Relaxed structures: Fm-3m Au(111) on P42/nmc ZrO2(100)

10 cells of Au(111) on 4 of ZrO2(100), with [1-21] along [001]; the film is strained by +3.3% and −1.1% in the plane and −1.5% along its normal. The learned potential PET-MAD placed the film on the substrate, for up to three pairs of terminations. DFT then relaxed up to 6 Å on each side of the interface, with the rest of the substrate held and the rest of the film rigid, and the same atoms of each slab alone.

The interface (Au50O88Zr44), relaxed in r2SCAN+rVV10:
182
Lattice="0 5.2012 0 -14.3834 0 0 0 0 43.2" pbc="T T F"
O -12.586 0.977 6.551
O -8.991 0.977 6.551
O -5.395 0.977 6.551
O -1.799 0.977 6.551
O -12.586 3.428 6.606
O -8.99 3.428 6.606
O -5.395 3.428 6.606
O -1.799 3.428 6.606
Zr -10.788 2.107 6.89
Zr -7.192 2.107 6.89
Zr -3.596 2.107 6.89
Zr 0 2.107 6.89
Zr -12.585 4.759 8.156
Zr -8.989 4.759 8.156
Zr -5.393 4.759 8.156
Zr -1.797 4.759 8.156
O -14.382 0.749 8.409
O -10.786 0.749 8.409
O -7.19 0.749 8.409
O -3.594 0.749 8.409
O -10.789 3.389 8.443
O -7.193 3.389 8.443
O -3.597 3.389 8.443
O -0.001 3.389 8.443
O -12.588 4.185 10.219
O -8.992 4.185 10.219
O -5.396 4.185 10.219
O -1.8 4.185 10.219
O -12.585 1.598 10.374
O -8.989 1.598 10.374
O -5.393 1.598 10.374
O -1.797 1.598 10.374
Zr -14.381 2.546 10.377
Zr -10.785 2.546 10.377
Zr -7.189 2.546 10.377
Zr -3.593 2.546 10.377
Zr -12.585 0 12.062
Zr -8.99 0 12.062
Zr -5.394 0 12.062
Zr -1.798 0 12.062
O -10.787 1.041 12.062
O -7.192 1.041 12.062
O -3.596 1.041 12.062
O 0 1.041 12.062
O -10.787 3.642 12.062
O -7.192 3.642 12.062
O -3.596 3.642 12.062
O 0 3.642 12.062
O -12.585 1.559 13.859
O -8.99 1.559 13.859
O -5.394 1.559 13.859
O -1.798 1.559 13.859
Zr -10.787 2.601 13.859
Zr -7.192 2.601 13.859
Zr -3.596 2.601 13.859
Zr 0 2.601 13.859
O -12.585 4.16 13.859
O -8.99 4.16 13.859
O -5.394 4.16 13.859
O -1.798 4.16 13.859
Zr -12.585 0 15.657
Zr -8.99 0 15.657
Zr -5.394 0 15.657
Zr -1.798 0 15.657
O -10.787 1.041 15.657
O -7.192 1.041 15.657
O -3.596 1.041 15.657
O 0 1.041 15.657
O -10.787 3.642 15.657
O -7.192 3.642 15.657
O -3.596 3.642 15.657
O 0 3.642 15.657
O -12.585 1.559 17.455
O -8.99 1.559 17.455
O -5.394 1.559 17.455
O -1.798 1.559 17.455
Zr -10.787 2.601 17.455
Zr -7.192 2.601 17.455
Zr -3.596 2.601 17.455
Zr 0 2.601 17.455
O -12.585 4.16 17.455
O -8.99 4.16 17.455
O -5.394 4.16 17.455
O -1.798 4.16 17.455
Zr -12.585 0 19.253
Zr -8.99 0 19.253
Zr -5.394 0 19.253
Zr -1.798 0 19.253
O -10.787 1.041 19.253
O -7.192 1.041 19.253
O -3.596 1.041 19.253
O 0 1.041 19.253
O -10.787 3.642 19.253
O -7.192 3.642 19.253
O -3.596 3.642 19.253
O 0 3.642 19.253
O -12.585 1.586 20.99
O -8.988 1.589 20.977
O -5.394 1.585 20.971
O -1.799 1.589 20.978
Zr -14.382 2.56 20.972
Zr -10.789 2.56 20.972
Zr -7.193 2.554 20.971
Zr -3.593 2.554 20.971
O -12.586 4.185 21.069
O -8.999 4.182 21.076
O -5.394 4.174 21.081
O -1.789 4.183 21.076
O -10.77 0.89 22.868
O -7.176 0.891 22.873
O -3.613 0.891 22.873
O -0.017 0.89 22.868
O -14.361 3.522 22.856
O -10.812 3.522 22.855
O -7.218 3.518 22.854
O -3.568 3.518 22.854
Zr -12.585 4.923 23.067
Zr -8.988 4.917 23.067
Zr -5.394 4.916 23.055
Zr -1.8 4.917 23.067
Zr -10.78 2.268 24.448
Zr -0.007 2.267 24.448
Zr -7.186 2.283 24.454
Zr -3.603 2.283 24.454
O -12.585 1.156 24.631
O -5.393 3.617 24.621
O -8.97 1.142 24.679
O -5.394 1.133 24.721
O -1.817 1.143 24.676
O -12.586 3.643 24.71
O -9.018 3.631 24.673
O -1.77 3.631 24.675
Au -12.597 3.803 27.14
Au -5.405 1.007 27.193
Au -8.262 1.073 27.222
Au -2.549 1.077 27.224
Au -6.856 3.631 27.248
Au -3.953 3.633 27.248
Au -9.729 3.735 27.183
Au -1.081 3.739 27.18
Au -14.053 1.174 27.273
Au -11.139 1.172 27.272
Au -6.837 1.969 29.549
Au -3.973 1.97 29.549
Au -14.028 4.605 29.521
Au -11.165 4.605 29.522
Au -12.596 2.035 29.57
Au -9.711 2.021 29.563
Au -1.099 2.022 29.564
Au -8.29 4.601 29.554
Au -5.405 4.586 29.557
Au -2.52 4.601 29.553
Au -12.597 0.316 31.86
Au -9.72 0.316 31.86
Au -6.843 0.316 31.86
Au -3.966 0.316 31.86
Au -1.09 0.316 31.86
Au -14.035 2.916 31.86
Au -11.158 2.916 31.86
Au -8.281 2.916 31.86
Au -5.405 2.916 31.86
Au -2.528 2.916 31.86
Au -14.034 1.201 34.19
Au -11.158 1.201 34.19
Au -8.281 1.201 34.19
Au -5.404 1.201 34.19
Au -2.528 1.201 34.19
Au -12.596 3.802 34.19
Au -9.719 3.802 34.19
Au -6.843 3.802 34.19
Au -3.966 3.802 34.19
Au -1.089 3.802 34.19
Au -12.595 2.081 36.573
Au -9.718 2.081 36.573
Au -6.841 2.081 36.573
Au -3.965 2.081 36.573
Au -1.088 2.081 36.573
Au -14.033 4.681 36.573
Au -11.156 4.681 36.573
Au -8.28 4.681 36.573
Au -5.403 4.681 36.573
Au -2.526 4.681 36.573

The strained slab of Fm-3m Au(111) alone (Au50), relaxed in r2SCAN+rVV10:
50
Lattice="0 5.2012 0 -14.3834 0 0 0 0 23.04" pbc="T T F"
Au -14.032 1.122 6.878
Au -11.156 1.125 6.877
Au -8.279 1.124 6.878
Au -5.402 1.117 6.878
Au -2.526 1.119 6.877
Au -12.594 3.724 6.877
Au -9.718 3.726 6.878
Au -6.841 3.719 6.878
Au -3.964 3.718 6.878
Au -1.087 3.721 6.877
Au -12.595 2.017 9.216
Au -9.718 2.018 9.216
Au -6.841 2.015 9.216
Au -3.965 2.014 9.216
Au -1.089 2.016 9.216
Au -14.034 4.617 9.216
Au -11.157 4.618 9.216
Au -8.28 4.617 9.216
Au -5.403 4.614 9.216
Au -2.527 4.615 9.216
Au -12.595 0.304 11.521
Au -9.719 0.304 11.521
Au -6.842 0.304 11.521
Au -3.965 0.304 11.521
Au -1.089 0.304 11.521
Au -14.034 2.904 11.521
Au -11.157 2.904 11.521
Au -8.28 2.904 11.521
Au -5.404 2.904 11.521
Au -2.527 2.904 11.521
Au -14.033 1.189 13.851
Au -11.157 1.189 13.851
Au -8.28 1.189 13.851
Au -5.403 1.189 13.851
Au -2.527 1.189 13.851
Au -12.595 3.79 13.851
Au -9.718 3.79 13.851
Au -6.842 3.79 13.851
Au -3.965 3.79 13.851
Au -1.088 3.79 13.851
Au -12.594 2.069 16.234
Au -9.717 2.069 16.234
Au -6.84 2.069 16.234
Au -3.963 2.069 16.234
Au -1.087 2.069 16.234
Au -14.032 4.669 16.234
Au -11.155 4.669 16.234
Au -8.278 4.669 16.234
Au -5.402 4.669 16.234
Au -2.525 4.669 16.234
